Relaxed surfaces of PtW (P2/m)

Miller indices refer to the conventional cell with roughly a = 4.9 Å, b = 2.8 Å, c = 18.2 Å, beta = 89.7°. A slab's termination, or an adsorbate's site, needn't be the most stable one. Unless it was free, the lattice is the bulk crystal's, which may come from another functional.

A (001) slab (8 Pt and 8 W atoms), relaxed in PBEsol:
16
Lattice="2.7324 0 0 0 4.9295 0 0 0 30.4217" pbc="T T F"
Pt 0 0.729 7.404
Pt 1.366 3.19 7.401
W 0 4.043 9.516
W 1.366 1.594 9.604
Pt 0 0.743 11.824
W 1.366 3.199 11.852
W 1.366 1.602 14.105
Pt 0 4.066 14.085
Pt 0 0.758 16.337
W 1.366 3.222 16.317
W 1.366 1.624 18.57
Pt 0 4.081 18.598
W 1.366 3.23 20.817
W 0 0.781 20.906
Pt 1.366 1.634 23.02
Pt 0 4.095 23.018
